Relaxed structures from a DFT study of interstitial H near the interface of Si3N4 on Si(001)

They can include metastable forms and reference structures, such as a clean host or a free molecule. Learned potentials proposed many of the starting structures, and made any amorphous part.

A periodic cell (H19N72Si163, charge -1), relaxed in r2SCAN:
254
Lattice="11.5491 0 0 0 11.5491 0 0.5542 0.4135 28.1478" pbc="T T T"
N 6.846 3.551 0.016
Si 6.579 8.958 0.041
H 10.862 0.55 0.054
N 11.388 5.035 0.111
N 6.591 10.645 0.125
N 4.04 3.992 0.459
N 4.274 0.338 0.585
Si 9.767 8.235 0.846
Si 9.546 0.675 0.878
Si 9.913 4.596 0.985
Si 2.481 3.546 1.155
Si 5.641 3.836 1.208
Si 2.689 0.09 1.276
Si 2.821 7.782 1.297
Si 5.73 11.448 1.424
Si 5.221 7.867 1.55
Si 9.832 10.153 2.193
Si 9.902 2.503 2.304
Si 2.099 5.732 2.32
Si 9.71 6.369 2.439
Si 5.875 5.836 2.517
Si 2.191 9.713 2.52
Si 6.01 1.966 2.595
Si 2.293 1.898 2.727
Si 5.775 9.702 2.933
Si 0.165 6.079 3.699
Si 0.139 9.912 3.71
Si 0.199 2.181 3.791
Si 8.01 2.232 3.798
Si 7.838 6.053 3.819
Si 7.965 9.865 3.803
Si 3.944 5.808 3.878
Si 4.164 1.978 4.079
Si 3.868 9.758 4.187
Si 0.185 4.139 5.117
Si 0.169 7.966 5.119
Si 0.167 0.233 5.17
Si 7.926 0.251 5.173
Si 7.9 4.122 5.189
Si 7.869 7.952 5.202
Si 4.049 3.975 5.312
Si 3.96 7.736 5.308
Si 4.017 0.136 5.478
Si 9.833 4.088 6.533
Si 9.812 7.886 6.535
Si 6.037 0.191 6.649
Si 9.816 0.198 6.584
Si 2.062 4.054 6.569
Si 6 4.066 6.603
Si 2.024 7.875 6.594
Si 5.948 7.877 6.578
Si 2.019 0.219 6.668
Si 9.814 2.166 7.911
Si 9.817 5.984 7.936
Si 9.809 9.788 7.941
Si 5.981 2.148 7.969
Si 2.041 2.165 7.977
Si 2.056 5.963 7.952
Si 5.972 5.979 7.965
Si 2.068 9.788 7.964
Si 5.974 9.779 7.966
Si 4.011 2.159 9.286
Si 7.91 2.163 9.311
Si 11.689 2.163 9.343
Si 4.008 5.986 9.283
Si 7.891 5.971 9.314
Si 11.716 5.957 9.335
Si 4.019 9.793 9.298
Si 7.887 9.757 9.333
Si 11.717 9.763 9.345
Si 4.013 0.197 10.595
Si 7.891 0.198 10.6
Si 11.715 0.189 10.623
Si 4.002 4.085 10.665
Si 7.88 4.081 10.709
Si 11.717 4.076 10.733
Si 7.874 7.839 10.741
Si 11.728 7.837 10.746
Si 4.011 7.868 10.699
Si 5.948 0.234 11.919
Si 2.101 0.215 11.956
Si 5.912 4.095 12.037
Si 9.797 11.682 11.964
Si 2.114 4.09 12.087
Si 9.799 4.081 12.086
Si 2.118 7.846 12.123
Si 5.916 7.842 12.098
Si 9.798 7.796 12.109
Si 2.144 2.114 13.35
Si 5.879 2.136 13.31
Si 9.805 2.068 13.264
Si 2.071 9.868 13.332
Si 5.972 9.882 13.276
Si 9.795 9.77 13.354
Si 2.14 5.938 13.598
Si 5.878 5.921 13.557
Si 9.802 5.924 13.592
Si 7.851 2.026 14.525
Si 11.726 2.029 14.592
Si 4.043 10.029 14.574
Si 7.859 9.744 14.672
Si 11.706 9.786 14.715
Si 4.022 2.195 14.791
Si 7.808 5.847 14.917
Si 11.764 5.925 14.988
Si 4.022 5.929 15.116
Si 7.847 11.723 15.919
Si 4.112 8.226 15.973
Si 11.643 11.731 16.023
Si 4.007 0.283 16.132
Si 7.867 3.743 16.079
Si 11.718 3.789 16.103
Si 7.768 7.87 16.139
Si 11.838 7.982 16.243
Si 3.993 3.799 16.579
H 9.613 9.79 17.122
Si 9.68 0.678 17.282
Si 9.796 3.15 17.286
Si 9.737 8.301 17.3
Si 2.353 8.682 17.404
Si 6.028 11.696 17.387
Si 1.986 11.784 17.414
Si 5.903 8.525 17.459
Si 6.174 3.208 17.645
Si 1.803 3.293 17.745
N 6.071 10.127 18.175
N 2.102 10.247 18.274
N 6.285 1.541 18.456
N 1.625 1.627 18.504
N 2.767 7.42 18.538
N 5.65 7.361 18.724
H 6.391 6.671 18.814
N 9.807 3.98 18.88
N 6.652 4.321 18.947
N 1.332 4.508 18.947
H 11.583 7.162 18.894
H 6.799 10.091 18.901
N 4.016 5.082 19.43
Si 4.177 6.816 19.397
N 11.12 9.886 19.45
Si 9.918 11.153 19.399
Si 1.353 7.316 19.534
Si 9.804 8.71 19.605
Si 8.226 4.049 19.678
Si 11.331 4.23 19.775
Si 1.234 10.144 19.811
Si 0.778 1.35 20.081
N 8.724 10.075 20.094
N 10.66 0.867 20.222
Si 6.413 1.669 20.221
Si 5.367 4.283 20.187
Si 2.471 4.876 20.266
H 10.042 1.645 20.423
N 1.632 8.716 20.538
N 7.821 2.605 20.623
N 5.096 2.685 20.691
N 0.509 2.913 20.676
N 1.752 6.32 20.812
H 3.957 10.279 20.914
N 1.574 11.515 20.853
N 9.269 7.753 20.963
N 8.396 5.033 21.085
H 6.094 8.642 21.057
N 4.164 7.16 21.167
N 10.954 5.052 21.279
N 5.977 0.541 21.499
Si 2.59 7.718 21.518
H 6.522 5.768 21.606
Si 8.328 9.224 21.581
N 5.778 5.084 21.662
Si 9.595 6.147 21.679
N 6.603 9.214 21.729
N 3.09 4.353 21.809
N 3.963 10.39 21.93
Si 8.305 3.577 22.003
Si 11.255 3.469 22.068
Si 4.877 1.78 22.154
Si 4.283 5.692 22.207
Si 5.683 10.56 22.307
Si 2.624 11.458 22.313
N 3.167 1.558 22.386
N 9.787 2.76 22.391
H 11.589 8.726 22.418
Si 2.501 3.091 22.848
N 11.288 7.938 22.98
H 11.182 11.324 23.031
N 2.411 8.069 23.096
N 0.821 2.989 23.237
N 8.967 9.564 23.186
N 9.275 6.418 23.397
N 7.999 3.806 23.713
N 5.46 2.042 23.796
Si 9.807 8.097 23.791
N 8.237 0.929 23.854
Si 9.106 2.406 23.919
N 4.209 5.95 23.902
Si 1.084 7.401 23.878
N 2.086 10.817 23.906
N 1.349 5.756 24.036
N 6.042 10.819 24.009
N 10.929 11.408 24.013
Si 9.23 11.059 24.212
H 4.433 7.917 24.301
Si 2.644 9.204 24.34
Si 6.595 0.876 24.433
N 3.088 3.527 24.375
H 0.593 5.237 24.474
Si 8.392 5.335 24.477
Si 2.812 5.203 24.735
N 4.283 8.827 24.728
Si 11.987 2.684 24.868
N 7.041 6.314 24.871
Si 5.49 5.666 25.004
Si 0.813 11.421 25.026
N 10.274 2.492 25.092
Si 4.498 2.823 25.05
N 1.373 8.372 25.276
Si 5.54 9.783 25.315
N 10.058 8.422 25.473
N 1.274 1.441 25.632
N 5.248 4.169 25.777
N 11.965 4.065 25.888
N 8.806 10.849 25.884
N 9.125 4.895 26.004
N 6.583 1.019 26.167
Si 10.32 3.734 26.25
N 3.963 1.788 26.302
N 6.963 8.858 26.272
Si 8.823 9.22 26.339
Si 6.758 7.096 26.429
Si 11.672 8.82 26.352
N 2.8 5.359 26.467
N 5.177 6.549 26.542
N 12.025 10.532 26.461
N 4.748 10.622 26.545
Si 7.991 0.408 27.028
Si 5.058 0.683 27.003
Si 2.365 1.801 26.957
H 4.009 10.106 27.004
Si 4.432 5.094 27.054
Si 1.395 4.61 27.167
H 10.273 3.292 27.639
Si 8.577 5.098 27.675
N 7.767 6.587 27.673
N 8.921 1.442 27.905
N 11.506 8.223 27.892
N 2.243 0.47 28.02
N 2.076 3.247 27.955
H 8.368 7.324 28.038
H 3.03 8.364 28.005
N 8.837 8.978 28.04
H 7.744 2.994 28.111
H 11.909 6.489 28.119
Si 0.848 10.964 28.136

A periodic cell (H19N72Si163, charge +1), relaxed in r2SCAN:
254
Lattice="11.5491 0 0 0 11.5491 0 0.5542 0.4135 28.1478" pbc="T T T"
N 1.321 0.156 0.034
N 6.855 3.531 0.023
Si 6.547 8.94 0.029
N 11.383 5.063 0.076
N 6.541 10.63 0.105
H 0.117 6.004 0.32
N 4.038 3.958 0.46
N 4.157 0.2 0.563
H 0.752 0.836 0.564
Si 9.626 0.445 0.845
Si 9.912 4.563 0.965
Si 9.678 8.43 0.989
Si 2.486 3.512 1.152
Si 5.641 3.808 1.21
Si 2.815 7.74 1.322
Si 5.662 11.407 1.412
Si 2.627 11.557 1.354
Si 5.207 7.832 1.542
Si 9.968 2.381 2.224
Si 2.119 5.691 2.358
Si 9.753 6.372 2.389
Si 5.881 5.81 2.512
Si 9.606 10.179 2.495
Si 5.994 1.922 2.569
Si 2.16 9.636 2.594
Si 2.296 1.872 2.745
Si 5.714 9.673 2.93
Si 8.032 2.16 3.732
Si 0.174 6.062 3.709
Si 0.2 2.153 3.801
Si 7.86 6.049 3.785
Si 0.089 9.894 3.774
Si 3.966 5.781 3.895
Si 7.809 9.844 3.975
Si 4.177 1.949 4.084
Si 3.844 9.738 4.232
Si 0.179 4.117 5.12
Si 7.925 4.079 5.126
Si 0.161 7.932 5.149
Si 0.162 0.229 5.205
Si 7.889 0.272 5.237
Si 4.052 3.945 5.32
Si 3.948 7.704 5.33
Si 7.847 7.882 5.257
Si 4.003 0.127 5.503
Si 9.824 4.062 6.525
Si 9.805 0.184 6.61
Si 2.061 4.035 6.572
Si 6.023 4.038 6.577
Si 5.926 7.84 6.614
Si 2.017 7.851 6.62
Si 9.806 7.864 6.563
Si 2.011 0.205 6.697
Si 6.009 0.19 6.697
Si 9.809 2.155 7.925
Si 9.811 5.952 7.944
Si 2.035 2.157 7.993
Si 5.973 2.151 7.991
Si 2.05 5.936 7.966
Si 5.968 5.936 7.974
Si 2.064 9.77 7.982
Si 5.969 9.759 7.985
Si 9.803 9.772 7.96
Si 4.003 2.158 9.303
Si 7.906 2.154 9.325
Si 11.709 5.934 9.345
Si 4.004 5.959 9.293
Si 7.888 5.953 9.323
Si 7.882 9.742 9.348
Si 4.016 9.777 9.313
Si 11.683 2.154 9.356
Si 11.714 9.748 9.359
Si 4.013 0.187 10.601
Si 7.889 0.186 10.609
Si 11.713 0.178 10.631
Si 3.994 4.073 10.687
Si 7.879 4.069 10.722
Si 11.713 4.063 10.749
Si 4.012 7.848 10.705
Si 7.872 7.823 10.748
Si 11.725 7.819 10.752
Si 5.947 0.225 11.926
Si 2.1 0.205 11.962
Si 5.912 4.087 12.047
Si 9.796 11.672 11.971
Si 2.108 4.081 12.103
Si 9.795 4.073 12.098
Si 2.117 7.833 12.127
Si 5.915 7.83 12.105
Si 9.796 7.785 12.114
Si 5.881 2.128 13.315
Si 9.806 2.059 13.27
Si 2.071 9.857 13.334
Si 5.975 9.872 13.28
Si 2.144 2.103 13.356
Si 9.796 9.76 13.358
Si 2.139 5.933 13.606
Si 5.879 5.914 13.563
Si 9.802 5.919 13.598
Si 7.853 2.019 14.529
Si 11.727 2.022 14.596
Si 4.045 10.022 14.574
Si 7.862 9.738 14.678
Si 11.706 9.779 14.718
Si 4.025 2.192 14.791
Si 7.809 5.847 14.921
Si 11.762 5.926 14.991
Si 4.025 5.927 15.118
Si 7.85 11.719 15.923
Si 4.121 8.221 15.975
Si 11.643 11.725 16.024
Si 4.014 0.28 16.128
Si 7.873 3.742 16.074
Si 11.722 3.791 16.096
Si 7.77 7.867 16.147
Si 11.839 7.978 16.25
Si 4 3.805 16.571
H 9.61 9.789 17.139
Si 9.683 0.679 17.285
Si 9.802 3.153 17.279
Si 9.739 8.299 17.308
Si 2.36 8.679 17.398
Si 6.03 11.698 17.387
Si 1.994 11.786 17.401
Si 5.909 8.531 17.466
Si 6.178 3.217 17.637
Si 1.815 3.307 17.729
N 6.075 10.132 18.185
N 2.113 10.246 18.263
N 6.287 1.55 18.451
N 1.633 1.639 18.484
N 2.774 7.432 18.551
N 5.663 7.374 18.74
H 6.387 6.661 18.794
N 9.816 3.997 18.871
N 6.661 4.335 18.94
N 1.347 4.525 18.938
H 11.584 7.173 18.907
H 6.814 10.096 18.899
N 4.028 5.098 19.437
Si 4.187 6.832 19.402
N 11.132 9.89 19.446
Si 9.929 11.156 19.401
Si 1.357 7.327 19.541
Si 9.824 8.713 19.613
Si 8.238 4.067 19.664
Si 11.342 4.248 19.753
Si 1.246 10.146 19.791
Si 0.787 1.366 20.048
N 8.749 10.078 20.125
N 10.674 0.869 20.23
Si 6.429 1.684 20.206
Si 5.383 4.3 20.18
Si 2.48 4.889 20.261
H 10.053 1.655 20.391
N 7.837 2.617 20.609
N 1.633 8.729 20.553
N 5.116 2.703 20.692
N 0.516 2.925 20.656
N 1.756 6.329 20.82
N 1.594 11.532 20.812
H 4.005 10.237 20.868
N 9.305 7.762 20.991
H 6.137 8.654 21.044
N 8.403 5.046 21.082
N 4.17 7.173 21.182
N 10.962 5.066 21.268
N 6.005 0.561 21.502
Si 2.591 7.723 21.522
H 6.529 5.792 21.597
Si 8.356 9.217 21.596
N 5.795 5.096 21.663
Si 9.605 6.148 21.676
N 6.63 9.213 21.741
N 3.102 4.369 21.813
N 3.997 10.391 21.878
Si 11.258 3.485 22.038
Si 8.308 3.586 21.986
Si 4.895 1.794 22.142
Si 4.298 5.701 22.2
Si 2.663 11.47 22.221
Si 5.708 10.57 22.279
N 3.182 1.571 22.365
N 9.794 2.775 22.382
H 11.602 8.746 22.453
Si 2.514 3.102 22.83
H 11.059 11.537 22.831
N 11.317 7.975 23.046
N 2.423 8.077 23.11
N 0.829 3.034 23.215
N 8.973 9.542 23.235
N 9.3 6.413 23.417
N 7.997 3.803 23.703
N 5.453 2.035 23.808
Si 9.825 8.082 23.819
N 2.121 10.837 23.815
N 10.915 11.509 23.841
N 8.236 0.936 23.861
Si 9.111 2.413 23.898
N 4.226 5.94 23.907
Si 1.115 7.42 23.914
N 6.053 10.824 23.995
N 1.365 5.778 24.067
H 4.457 7.918 24.215
Si 9.243 11.075 24.181
Si 2.685 9.236 24.313
Si 6.596 0.879 24.426
N 3.085 3.52 24.38
H 0.594 5.262 24.477
Si 8.396 5.322 24.468
Si 2.832 5.203 24.729
N 4.317 8.807 24.685
Si 11.981 2.748 24.832
Si 0.833 11.533 24.783
N 7.048 6.298 24.878
Si 5.5 5.64 25.007
N 10.281 2.502 25.075
Si 4.486 2.8 25.054
N 1.422 8.405 25.324
Si 5.561 9.767 25.27
N 1.296 1.494 25.547
N 10.108 8.399 25.551
N 5.242 4.141 25.792
N 11.945 4.089 25.899
N 8.838 10.839 25.871
N 9.112 4.878 26.007
N 6.578 1.003 26.175
Si 10.305 3.719 26.248
Si 11.678 9 26.247
N 11.983 10.684 26.169
N 3.938 1.726 26.316
N 6.987 8.843 26.275
Si 6.773 7.075 26.43
Si 8.827 9.221 26.356
N 2.816 5.359 26.47
N 4.731 10.573 26.505
N 5.195 6.528 26.556
Si 2.331 1.827 26.893
Si 5.052 0.619 26.992
Si 7.994 11.934 27.022
Si 1.407 4.627 27.141
Si 4.444 5.078 27.061
H 4.129 9.974 27.056
H 10.27 3.247 27.631
Si 8.576 5.08 27.669
N 7.786 6.58 27.681
Si 11.845 11.004 27.831
N 8.994 1.343 27.915
N 2.061 3.235 27.931
H 2.976 8.345 28.041
N 11.555 9.216 28.022
H 7.747 2.975 28.119
H 8.373 7.305 28.079
N 8.827 8.992 28.068

A periodic cell (H19N72Si163, charge +1), relaxed in r2SCAN:
254
Lattice="11.5491 0 0 0 11.5491 0 0.5542 0.4135 28.1478" pbc="T T T"
N 6.862 3.528 0.024
Si 6.566 8.952 0.031
N 11.398 5.023 0.106
N 6.553 10.642 0.104
H 0.653 2.379 0.404
H 0.166 5.945 0.382
N 4.05 3.922 0.471
N 4.167 0.227 0.566
Si 9.708 0.447 0.799
Si 9.898 4.561 0.989
Si 9.717 8.469 0.965
Si 5.667 3.796 1.23
Si 2.561 11.54 1.23
Si 2.548 3.588 1.277
Si 2.834 7.773 1.321
Si 5.658 11.414 1.409
Si 5.224 7.843 1.543
Si 9.952 2.368 2.232
Si 2.144 5.756 2.399
Si 9.766 6.398 2.378
Si 5.895 5.818 2.509
Si 9.634 10.202 2.483
Si 5.999 1.912 2.584
Si 2.168 9.67 2.583
Si 2.27 1.824 2.717
Si 5.727 9.683 2.93
Si 8.031 2.163 3.744
Si 0.172 6.069 3.72
Si 0.196 2.16 3.8
Si 7.877 6.057 3.781
Si 0.101 9.896 3.77
Si 3.998 5.793 3.915
Si 7.831 9.855 3.958
Si 4.156 1.939 4.068
Si 3.851 9.75 4.221
Si 0.184 4.119 5.122
Si 7.932 4.087 5.126
Si 0.167 0.23 5.202
Si 7.898 0.27 5.239
Si 0.167 7.943 5.152
Si 7.857 7.895 5.248
Si 4.05 3.936 5.313
Si 3.957 7.724 5.334
Si 4.008 0.129 5.503
Si 9.829 4.067 6.527
Si 9.813 0.186 6.611
Si 2.064 4.038 6.572
Si 6.024 4.037 6.571
Si 5.939 7.85 6.611
Si 2.023 7.854 6.62
Si 9.81 7.868 6.563
Si 2.015 0.208 6.696
Si 6.015 0.194 6.694
Si 9.814 2.158 7.925
Si 9.815 5.957 7.944
Si 2.039 2.159 7.993
Si 5.979 2.153 7.989
Si 2.055 5.939 7.966
Si 5.97 5.939 7.966
Si 2.068 9.774 7.982
Si 5.975 9.764 7.985
Si 9.808 9.775 7.961
Si 4.009 2.159 9.3
Si 7.912 2.155 9.324
Si 11.713 5.937 9.344
Si 4.01 5.961 9.291
Si 7.889 5.953 9.318
Si 7.886 9.745 9.348
Si 4.02 9.779 9.312
Si 11.688 2.156 9.356
Si 11.718 9.749 9.36
Si 4.017 0.189 10.599
Si 7.893 0.188 10.609
Si 11.716 0.179 10.631
Si 3.999 4.074 10.685
Si 7.882 4.071 10.72
Si 11.717 4.065 10.748
Si 4.015 7.85 10.703
Si 7.873 7.823 10.745
Si 11.728 7.821 10.752
Si 5.95 0.225 11.925
Si 2.104 0.206 11.961
Si 5.915 4.087 12.045
Si 9.8 11.673 11.971
Si 2.112 4.082 12.101
Si 9.798 4.074 12.096
Si 2.12 7.832 12.125
Si 5.918 7.83 12.103
Si 9.797 7.785 12.111
Si 5.883 2.128 13.314
Si 9.808 2.06 13.268
Si 2.074 9.856 13.332
Si 5.976 9.871 13.279
Si 2.146 2.103 13.354
Si 9.797 9.758 13.357
Si 2.142 5.932 13.604
Si 5.882 5.913 13.561
Si 9.803 5.919 13.597
Si 7.854 2.018 14.528
Si 11.729 2.02 14.594
Si 4.046 10.019 14.574
Si 7.863 9.736 14.677
Si 11.709 9.776 14.715
Si 4.026 2.19 14.79
Si 7.811 5.845 14.92
Si 11.764 5.923 14.988
Si 4.027 5.925 15.116
Si 7.851 11.716 15.921
Si 4.123 8.218 15.975
Si 11.644 11.721 16.021
Si 4.014 0.277 16.125
Si 7.872 3.741 16.073
Si 11.722 3.789 16.095
Si 7.77 7.864 16.147
Si 11.842 7.975 16.247
Si 4 3.803 16.569
H 9.614 9.784 17.136
Si 9.684 0.675 17.283
Si 9.802 3.149 17.276
Si 9.741 8.294 17.304
Si 2.36 8.674 17.398
Si 6.031 11.696 17.383
Si 1.995 11.781 17.399
Si 5.909 8.529 17.467
Si 6.177 3.216 17.635
Si 1.815 3.304 17.726
N 6.075 10.131 18.183
N 2.113 10.24 18.261
N 6.287 1.548 18.447
N 1.632 1.636 18.48
N 2.774 7.431 18.556
N 5.663 7.375 18.746
H 6.387 6.663 18.802
N 9.815 3.992 18.869
N 6.659 4.332 18.94
N 1.347 4.522 18.936
H 11.584 7.174 18.909
H 6.814 10.096 18.897
N 4.028 5.096 19.438
Si 4.186 6.83 19.407
N 11.132 9.882 19.442
Si 9.929 11.148 19.398
Si 1.357 7.326 19.545
Si 9.826 8.704 19.608
Si 8.236 4.061 19.661
Si 11.341 4.244 19.749
Si 1.245 10.14 19.789
Si 0.786 1.36 20.043
N 8.75 10.067 20.12
N 10.673 0.862 20.228
Si 6.427 1.679 20.202
Si 5.382 4.296 20.182
Si 2.479 4.888 20.258
H 10.051 1.648 20.386
N 7.835 2.611 20.606
N 1.632 8.727 20.56
N 5.115 2.698 20.69
N 0.515 2.919 20.653
N 1.753 6.324 20.822
N 1.593 11.527 20.804
H 4.007 10.225 20.864
N 9.307 7.751 20.986
H 6.138 8.654 21.025
N 8.399 5.04 21.08
N 4.166 7.166 21.188
N 10.961 5.062 21.263
N 6 0.55 21.491
Si 2.588 7.716 21.53
H 6.523 5.787 21.602
Si 8.354 9.203 21.591
N 5.791 5.09 21.669
Si 9.602 6.14 21.673
N 6.628 9.202 21.731
N 3.098 4.366 21.811
N 3.996 10.38 21.875
Si 11.255 3.483 22.032
Si 8.304 3.58 21.983
Si 4.892 1.782 22.135
Si 4.293 5.694 22.205
Si 2.66 11.458 22.212
Si 5.709 10.56 22.274
N 3.179 1.56 22.354
N 9.792 2.773 22.377
H 11.605 8.721 22.454
Si 2.512 3.091 22.817
H 11.021 11.553 22.774
N 11.319 7.956 23.055
N 2.425 8.059 23.121
N 0.827 3.044 23.212
N 8.967 9.522 23.228
N 9.294 6.402 23.413
N 7.995 3.794 23.702
N 8.23 0.929 23.84
N 5.451 2.021 23.798
Si 9.823 8.069 23.822
N 2.105 10.819 23.795
N 10.892 11.506 23.786
Si 9.109 2.4 23.889
N 4.221 5.928 23.919
Si 1.115 7.418 23.936
N 6.06 10.813 23.989
N 1.37 5.775 24.113
H 4.454 7.919 24.228
Si 9.229 11.063 24.16
Si 2.681 9.232 24.313
Si 6.598 0.87 24.422
N 3.092 3.501 24.364
H 0.588 5.252 24.487
Si 8.393 5.314 24.466
Si 2.838 5.168 24.733
N 4.313 8.809 24.698
Si 0.794 11.504 24.739
Si 11.98 2.728 24.823
N 7.048 6.294 24.884
Si 4.492 2.789 25.042
Si 5.503 5.63 25.01
N 10.28 2.485 25.067
N 1.418 8.418 25.333
Si 5.565 9.767 25.274
N 1.302 1.46 25.492
N 10.104 8.382 25.551
N 5.261 4.123 25.784
N 8.819 10.829 25.844
N 11.937 4.057 25.91
N 9.112 4.866 26.006
N 11.893 10.704 26.133
N 6.592 1.011 26.17
Si 10.29 3.693 26.245
N 3.95 1.745 26.318
N 6.984 8.836 26.279
Si 11.668 9.022 26.255
Si 8.827 9.216 26.346
Si 6.768 7.072 26.438
N 2.833 5.242 26.5
N 4.749 10.589 26.501
N 5.193 6.502 26.569
Si 2.339 1.62 26.85
Si 5.07 0.63 26.999
H 4.056 10.04 26.992
Si 8.014 11.934 27.014
Si 1.387 4.613 27.137
Si 4.474 5.034 27.069
H 10.258 3.244 27.636
Si 8.582 5.082 27.669
N 7.793 6.581 27.683
Si 11.989 11.06 27.813
N 9.042 1.325 27.891
N 1.985 3.149 27.981
H 2.987 8.329 28.04
N 11.606 9.244 28.023
N 2.04 11.884 27.981
H 7.753 2.973 28.111
H 8.384 7.311 28.07
N 8.846 9.001 28.058
